Relaxed structures from a DFT study of Ti(OMe)4 adsorbed on α-cristobalite SiO2(101) with 4.9 single silanols per nm²

They can include metastable forms and reference structures, such as a clean host or a free molecule. Learned potentials proposed many of the starting structures, and made any amorphous part.

A slab (C4H28O68Si32Ti), relaxed in r2SCAN+rVV10 with the first 40 atoms held:
133
Lattice="12.8567 0 0 -2.0524 12.6918 0 0 0 32" pbc="T T F"
H 7.08 2.814 5
H 3.353 5.987 5
H -0.375 9.16 5
H 8.755 12.333 5
H 1.73 0.184 5.474
H 10.859 3.357 5.474
H 7.132 6.53 5.474
H 3.405 9.703 5.474
O 5.86 1.102 6.332
O 2.133 4.275 6.332
O 11.262 7.448 6.332
O 7.535 10.621 6.332
Si 6.589 2.542 6.355
Si 2.862 5.715 6.355
Si -0.866 8.888 6.355
Si 8.264 12.061 6.355
Si 2.254 0.294 6.843
O 9.267 0.518 6.773
Si 11.383 3.467 6.843
O 5.539 3.691 6.773
Si 7.656 6.64 6.843
O 1.812 6.864 6.773
Si 3.929 9.813 6.843
O 10.941 10.037 6.773
O 0 2.816 6.898
O 9.129 5.989 6.898
O 5.402 9.162 6.898
O 1.675 12.335 6.898
Si 5.232 0.017 7.345
O 2.383 1.84 7.29
Si 1.505 3.19 7.345
O 11.512 5.013 7.29
Si 10.634 6.363 7.345
O 7.785 8.186 7.29
Si 6.907 9.536 7.345
O 4.058 11.358 7.29
O 7.806 2.577 7.414
O 4.078 5.75 7.414
O 0.351 8.923 7.414
O 9.48 12.096 7.414
Si 9.103 1.716 7.849
Si 1.648 8.066 7.846
O 10.406 2.672 7.866
Si 5.378 4.893 7.851
O 6.68 5.848 7.865
O 2.955 9.016 7.865
Si 10.782 11.239 7.85
O -0.774 12.196 7.862
O 5.279 0.67 8.818
O 1.525 3.822 8.832
O 10.625 6.988 8.835
O 6.95 10.164 8.829
O 8.893 1.11 9.332
O 1.425 7.496 9.339
O 10.618 10.656 9.345
O 5.186 4.33 9.354
O 1.825 11.647 10.205
Si 4.628 0.387 10.258
O 0.078 2.182 10.276
Si 0.879 3.586 10.291
O 9.222 5.35 10.336
Si 10.019 6.763 10.314
O 5.557 8.483 10.282
Si 6.327 9.907 10.289
O 3.587 1.566 10.616
O 5.28 11.096 10.617
O -0.112 4.804 10.654
O 9.01 7.967 10.694
Si 1.981 7.681 10.846
Si 9.417 1.304 10.851
Si 5.688 4.499 10.883
Si -1.727 10.886 10.866
O 10.883 0.664 11.039
O 3.448 7.021 10.971
O 7.157 3.869 11.092
O -0.255 10.261 11.095
O 9.547 2.869 11.211
O 2.13 9.24 11.248
O -1.6 12.456 11.219
O 5.804 6.049 11.332
Si 1.292 10.617 11.346
O 5.792 0.409 11.384
Si 12.404 1.096 11.36
O 2.061 3.565 11.402
Si 8.707 4.233 11.393
O 11.223 6.785 11.389
Si 4.963 7.436 11.36
O 7.485 9.954 11.409
Si 5.056 12.23 11.746
O 8.378 0.537 11.833
Si 3.377 2.698 11.755
O 4.648 3.697 11.832
Si -0.314 5.944 11.795
Si 8.826 9.131 11.817
O 10.089 10.135 11.837
O 0.976 6.917 11.851
O 5.087 8.148 12.814
O 1.511 11.322 12.804
O 12.474 1.708 12.86
O 9.003 4.709 12.912
H 2.418 11.292 13.14
H 3.264 1.035 13.242
H 0.478 1.973 13.2
O 3.118 1.988 13.197
H 6.29 2.214 13.239
O 4.707 11.529 13.178
O -0.475 5.305 13.274
H 3.009 5.755 13.29
O 8.708 8.548 13.313
H 5.089 10.657 13.334
H 11.554 4.84 13.436
H 8.438 5.357 13.373
H 4.918 7.529 13.558
H 8.025 7.907 13.554
H 7.867 2.405 14.041
C 6.785 2.403 14.193
C 3.331 5.575 14.318
H 3.288 4.5 14.512
O 4.656 6.065 14.498
O 6.369 3.651 14.691
O 7.657 6.316 14.672
H 6.516 1.617 14.902
H 9.611 6.915 14.941
H 2.652 6.093 14.998
Ti 6.173 5.322 15.201
C 8.816 6.434 15.511
H 9.156 5.446 15.834
H 8.581 7.042 16.386
O 6.131 5.35 16.989
H 6.376 3.494 17.86
C 6.238 4.544 18.133
H 5.333 4.638 18.738
H 7.094 4.868 18.732

A slab (C4H28O68Si32Ti), relaxed in r2SCAN+rVV10 with the first 40 atoms held:
133
Lattice="12.8567 0 0 -2.0524 12.6918 0 0 0 32" pbc="T T F"
H 7.08 2.814 5
H 3.353 5.987 5
H -0.375 9.16 5
H 8.755 12.333 5
H 1.73 0.184 5.474
H 10.859 3.357 5.474
H 7.132 6.53 5.474
H 3.405 9.703 5.474
O 5.86 1.102 6.332
O 2.133 4.275 6.332
O 11.262 7.448 6.332
O 7.535 10.621 6.332
Si 6.589 2.542 6.355
Si 2.862 5.715 6.355
Si -0.866 8.888 6.355
Si 8.264 12.061 6.355
Si 2.254 0.294 6.843
O 9.267 0.518 6.773
Si 11.383 3.467 6.843
O 5.539 3.691 6.773
Si 7.656 6.64 6.843
O 1.812 6.864 6.773
Si 3.929 9.813 6.843
O 10.941 10.037 6.773
O 0 2.816 6.898
O 9.129 5.989 6.898
O 5.402 9.162 6.898
O 1.675 12.335 6.898
Si 5.232 0.017 7.345
O 2.383 1.84 7.29
Si 1.505 3.19 7.345
O 11.512 5.013 7.29
Si 10.634 6.363 7.345
O 7.785 8.186 7.29
Si 6.907 9.536 7.345
O 4.058 11.358 7.29
O 7.806 2.577 7.414
O 4.078 5.75 7.414
O 0.351 8.923 7.414
O 9.48 12.096 7.414
Si 5.38 4.894 7.85
Si 10.775 11.236 7.849
Si 9.107 1.719 7.852
O 10.407 2.676 7.864
O 6.681 5.85 7.862
Si 1.65 8.066 7.854
O 2.954 9.019 7.863
O -0.775 12.188 7.865
O 5.234 0.641 8.832
O 1.539 3.813 8.835
O 10.663 7.009 8.822
O 6.936 10.184 8.821
O 10.527 10.652 9.332
O 8.934 1.147 9.355
O 5.206 4.329 9.352
O 1.458 7.496 9.354
O 9.218 5.336 10.23
O 5.48 8.524 10.233
Si 4.585 0.41 10.293
O 0.096 2.143 10.257
Si 0.883 3.559 10.284
Si 10.001 6.754 10.264
Si 6.276 9.933 10.263
O 1.742 11.693 10.301
O 3.604 1.642 10.641
O -0.136 4.77 10.614
O 8.974 7.949 10.612
O 5.258 11.14 10.607
Si 11.063 10.829 10.849
Si 9.428 1.364 10.883
Si 5.683 4.553 10.882
Si 1.939 7.702 10.889
O -0.329 10.179 10.976
O 10.889 0.74 11.142
O 7.152 3.933 11.139
O 3.414 7.084 11.111
O -1.65 12.389 11.239
O 9.536 2.928 11.261
O 5.809 6.12 11.259
O 2.06 9.26 11.288
O 5.785 0.433 11.38
Si 12.447 1.083 11.381
O 2.023 3.568 11.431
Si 8.702 4.304 11.372
O 11.163 6.762 11.389
Si 4.952 7.484 11.365
O 7.437 9.949 11.387
Si 1.175 10.617 11.386
Si -0.37 5.903 11.748
Si 5.059 12.285 11.729
O 8.369 0.596 11.841
Si 3.379 2.759 11.8
O 4.629 3.791 11.833
O 0.898 6.901 11.838
Si 8.75 9.078 11.752
O 10.03 10.061 11.835
O 8.926 4.985 12.838
O 5.128 8.184 12.828
O -0.175 1.729 12.859
O 1.213 11.255 12.857
H 0.717 1.634 13.22
O 3.124 2.096 13.249
H 9.835 4.952 13.17
O -0.729 5.197 13.173
H 6.033 8.224 13.166
O 8.391 8.369 13.175
H 4.607 10.624 13.176
O 4.881 11.554 13.188
H 6.61 2.385 13.275
H 8.736 7.482 13.325
H -0.299 4.359 13.373
H 1.915 11.007 13.506
H 3.859 1.592 13.659
C 6.239 2.25 14.295
O 5.461 1.061 14.373
H 7.249 12.226 14.548
H 5.617 3.111 14.553
O 2.995 10.642 14.708
H 7.09 2.21 14.98
H 1.343 9.482 15.127
H 6.892 10.627 15.235
Ti 3.897 12.204 15.256
H 2.915 8.7 15.391
C 6.89 11.702 15.439
C 2.364 9.639 15.488
O 5.605 12.148 15.791
H 7.575 11.901 16.268
H 3.591 1.165 16.514
H 2.328 9.928 16.542
H 0.963 12.182 16.657
O 3.011 12.439 16.811
C 3.754 0.211 17.028
H 3.592 0.353 18.099

A slab (C4H28O68Si32Ti), relaxed in r2SCAN+rVV10 with the first 40 atoms held:
133
Lattice="12.8567 0 0 -2.0524 12.6918 0 0 0 32" pbc="T T F"
H 7.08 2.814 5
H 3.353 5.987 5
H -0.375 9.16 5
H 8.755 12.333 5
H 1.73 0.184 5.474
H 10.859 3.357 5.474
H 7.132 6.53 5.474
H 3.405 9.703 5.474
O 5.86 1.102 6.332
O 2.133 4.275 6.332
O 11.262 7.448 6.332
O 7.535 10.621 6.332
Si 6.589 2.542 6.355
Si 2.862 5.715 6.355
Si -0.866 8.888 6.355
Si 8.264 12.061 6.355
Si 2.254 0.294 6.843
O 9.267 0.518 6.773
Si 11.383 3.467 6.843
O 5.539 3.691 6.773
Si 7.656 6.64 6.843
O 1.812 6.864 6.773
Si 3.929 9.813 6.843
O 10.941 10.037 6.773
O 0 2.816 6.898
O 9.129 5.989 6.898
O 5.402 9.162 6.898
O 1.675 12.335 6.898
Si 5.232 0.017 7.345
O 2.383 1.84 7.29
Si 1.505 3.19 7.345
O 11.512 5.013 7.29
Si 10.634 6.363 7.345
O 7.785 8.186 7.29
Si 6.907 9.536 7.345
O 4.058 11.358 7.29
O 7.806 2.577 7.414
O 4.078 5.75 7.414
O 0.351 8.923 7.414
O 9.48 12.096 7.414
Si 5.379 4.894 7.85
Si 10.775 11.236 7.849
Si 9.108 1.719 7.851
O 10.407 2.677 7.864
O 6.681 5.85 7.863
Si 1.65 8.065 7.854
O 2.954 9.019 7.863
O -0.775 12.188 7.866
O 5.236 0.641 8.833
O 1.539 3.813 8.834
O 10.664 7.009 8.821
O 6.935 10.182 8.822
O 10.523 10.653 9.332
O 8.935 1.147 9.355
O 5.205 4.327 9.351
O 1.457 7.496 9.354
O 9.217 5.336 10.226
O 5.481 8.523 10.238
Si 4.586 0.406 10.293
O 0.1 2.139 10.255
Si 0.885 3.557 10.284
Si 10.002 6.753 10.263
Si 6.277 9.931 10.266
O 1.744 11.688 10.295
O 3.604 1.636 10.644
O -0.137 4.766 10.615
O 8.975 7.947 10.611
O 5.261 11.14 10.61
Si 11.062 10.827 10.848
Si 9.43 1.365 10.882
Si 5.683 4.55 10.882
Si 1.939 7.699 10.889
O -0.329 10.176 10.969
O 10.891 0.74 11.141
O 7.153 3.93 11.137
O 3.414 7.082 11.111
O -1.65 12.387 11.24
O 9.54 2.93 11.26
O 5.808 6.116 11.259
O 2.058 9.258 11.29
O 5.784 0.426 11.384
Si 12.45 1.082 11.381
O 2.026 3.567 11.429
Si 8.702 4.304 11.369
O 11.162 6.759 11.388
Si 4.951 7.48 11.368
O 7.439 9.947 11.388
Si 1.173 10.615 11.381
Si -0.371 5.9 11.748
Si 5.064 12.285 11.732
O 8.37 0.601 11.84
Si 3.38 2.755 11.8
O 4.632 3.785 11.833
O 0.898 6.898 11.838
Si 8.752 9.076 11.753
O 10.032 10.058 11.836
O 8.926 4.987 12.835
O 5.126 8.174 12.834
O -0.172 1.729 12.857
O 1.21 11.257 12.85
H 0.72 1.637 13.218
H 9.835 4.954 13.167
O -0.729 5.195 13.174
H 6.031 8.22 13.171
O 8.395 8.364 13.175
H 4.592 10.638 13.187
O 4.897 11.559 13.194
O 3.12 2.096 13.25
H 6.58 2.348 13.259
H 8.734 7.475 13.32
H -0.302 4.354 13.371
H 1.912 10.995 13.496
H 3.85 1.587 13.663
C 6.238 2.217 14.289
O 5.443 1.041 14.391
H 5.639 3.088 14.567
H 7.236 12.256 14.621
O 3.006 10.606 14.672
H 7.11 2.163 14.948
H 1.391 9.377 15.037
H 6.88 10.629 15.235
H 2.985 8.656 15.336
Ti 3.872 12.175 15.26
C 2.395 9.571 15.426
C 6.865 11.694 15.483
O 5.569 12.114 15.827
H 7.531 11.864 16.333
H 3.524 1.094 16.511
H 2.32 9.849 16.481
H 0.913 12.099 16.521
O 2.948 12.37 16.799
C 3.674 0.112 16.974
H 3.455 0.186 18.042

A slab (C4H28O68Si32Ti), relaxed in r2SCAN+rVV10 with the first 40 atoms held:
133
Lattice="12.8567 0 0 -2.0524 12.6918 0 0 0 32" pbc="T T F"
H 7.08 2.814 5
H 3.353 5.987 5
H -0.375 9.16 5
H 8.755 12.333 5
H 1.73 0.184 5.474
H 10.859 3.357 5.474
H 7.132 6.53 5.474
H 3.405 9.703 5.474
O 5.86 1.102 6.332
O 2.133 4.275 6.332
O 11.262 7.448 6.332
O 7.535 10.621 6.332
Si 6.589 2.542 6.355
Si 2.862 5.715 6.355
Si -0.866 8.888 6.355
Si 8.264 12.061 6.355
Si 2.254 0.294 6.843
O 9.267 0.518 6.773
Si 11.383 3.467 6.843
O 5.539 3.691 6.773
Si 7.656 6.64 6.843
O 1.812 6.864 6.773
Si 3.929 9.813 6.843
O 10.941 10.037 6.773
O 0 2.816 6.898
O 9.129 5.989 6.898
O 5.402 9.162 6.898
O 1.675 12.335 6.898
Si 5.232 0.017 7.345
O 2.383 1.84 7.29
Si 1.505 3.19 7.345
O 11.512 5.013 7.29
Si 10.634 6.363 7.345
O 7.785 8.186 7.29
Si 6.907 9.536 7.345
O 4.058 11.358 7.29
O 7.806 2.577 7.414
O 4.078 5.75 7.414
O 0.351 8.923 7.414
O 9.48 12.096 7.414
Si 1.644 8.064 7.847
Si 10.784 11.24 7.848
Si 9.106 1.718 7.85
O 10.407 2.675 7.864
Si 5.377 4.892 7.853
O 6.68 5.846 7.865
O 2.953 9.013 7.866
O -0.774 12.199 7.862
O 5.264 0.667 8.817
O 1.547 3.839 8.819
O 10.642 6.995 8.831
O 6.92 10.143 8.847
O 8.93 1.127 9.344
O 1.376 7.494 9.332
O 10.632 10.667 9.348
O 5.183 4.313 9.351
O 0.073 2.176 10.206
O 1.821 11.637 10.225
Si 4.613 0.386 10.258
Si 0.873 3.583 10.254
O 9.202 5.369 10.302
Si 10.005 6.777 10.296
O 5.486 8.494 10.298
Si 6.287 9.902 10.316
O 3.563 1.564 10.605
O -0.142 4.784 10.6
O 9.022 8.001 10.653
O 5.288 11.125 10.67
Si 1.93 7.652 10.842
Si 9.421 1.353 10.87
Si 5.666 4.494 10.886
O 3.394 6.988 10.922
Si -1.731 10.901 10.873
O 10.892 0.735 11.128
O 7.14 3.878 11.108
O -0.265 10.279 11.14
O 9.54 2.923 11.218
O -1.605 12.472 11.229
Si 12.437 1.133 11.348
O 5.772 6.052 11.302
O 2.092 9.206 11.26
O 5.776 0.431 11.377
O 2.029 3.571 11.387
Si 8.677 4.279 11.383
O 11.191 6.775 11.396
Si 4.892 7.41 11.35
O 7.449 9.903 11.444
Si 1.294 10.606 11.368
Si 3.345 2.7 11.74
O 8.382 0.583 11.841
O 4.623 3.687 11.829
Si -0.362 5.897 11.757
O 0.921 6.88 11.845
Si 8.826 9.123 11.813
O 10.058 10.171 11.827
Si 5.048 12.284 11.781
O -0.201 1.822 12.815
O 4.891 8.039 12.837
O 1.555 11.289 12.829
O 8.822 4.868 12.891
H 0.711 1.8 13.14
H 2.48 11.289 13.121
O 2.997 1.982 13.164
H -0.437 4.234 13.248
H 9.707 5.124 13.177
O -0.685 5.162 13.173
O 4.682 11.675 13.236
H 3.354 1.097 13.299
O 8.8 8.499 13.294
H 5.566 7.734 13.478
H 7.95 11.658 13.479
H 8.014 8.075 13.679
H 5.383 11.211 13.742
H 3.078 9.064 14.256
H 7.255 5.648 14.532
C 7.824 11.408 14.535
O 6.697 10.552 14.674
O 6.661 7.602 14.779
H 8.728 10.908 14.888
H 7.659 12.327 15.1
C 6.711 6.256 15.256
C 3.088 9.348 15.31
H 5.697 5.863 15.371
H 2.788 10.394 15.413
Ti 6.146 9.152 15.689
O 4.383 9.173 15.839
H 2.386 8.72 15.862
H 7.226 6.217 16.219
O 6.903 9.122 17.306
C 6.631 9.148 18.685
H 5.557 9.053 18.873
H 6.984 10.09 19.112
H 7.154 8.323 19.175

The free adsorbate (C4H12O4Ti), relaxed in r2SCAN+rVV10:
21
C4H12O4Ti
Ti -0.044 0.322 -0.211
C 0.621 -2.479 -1.259
O -0.032 -1.436 -0.59
H 0.805 -3.307 -0.569
H -0.002 -2.845 -2.08
H 1.579 -2.145 -1.67
C 2.652 1.712 -0.285
O 1.482 1.106 -0.76
H 2.631 1.818 0.805
H 2.762 2.705 -0.73
H 3.525 1.112 -0.56
C -2.831 0.92 -1.123
O -1.445 1.105 -1.055
H -3.318 1.267 -0.204
H -3.087 -0.135 -1.274
H -3.234 1.495 -1.962
C -0.421 -0.273 2.747
O -0.219 0.468 1.576
H 0.4 -0.094 3.448
H -0.468 -1.346 2.53
H -1.356 0.029 3.227
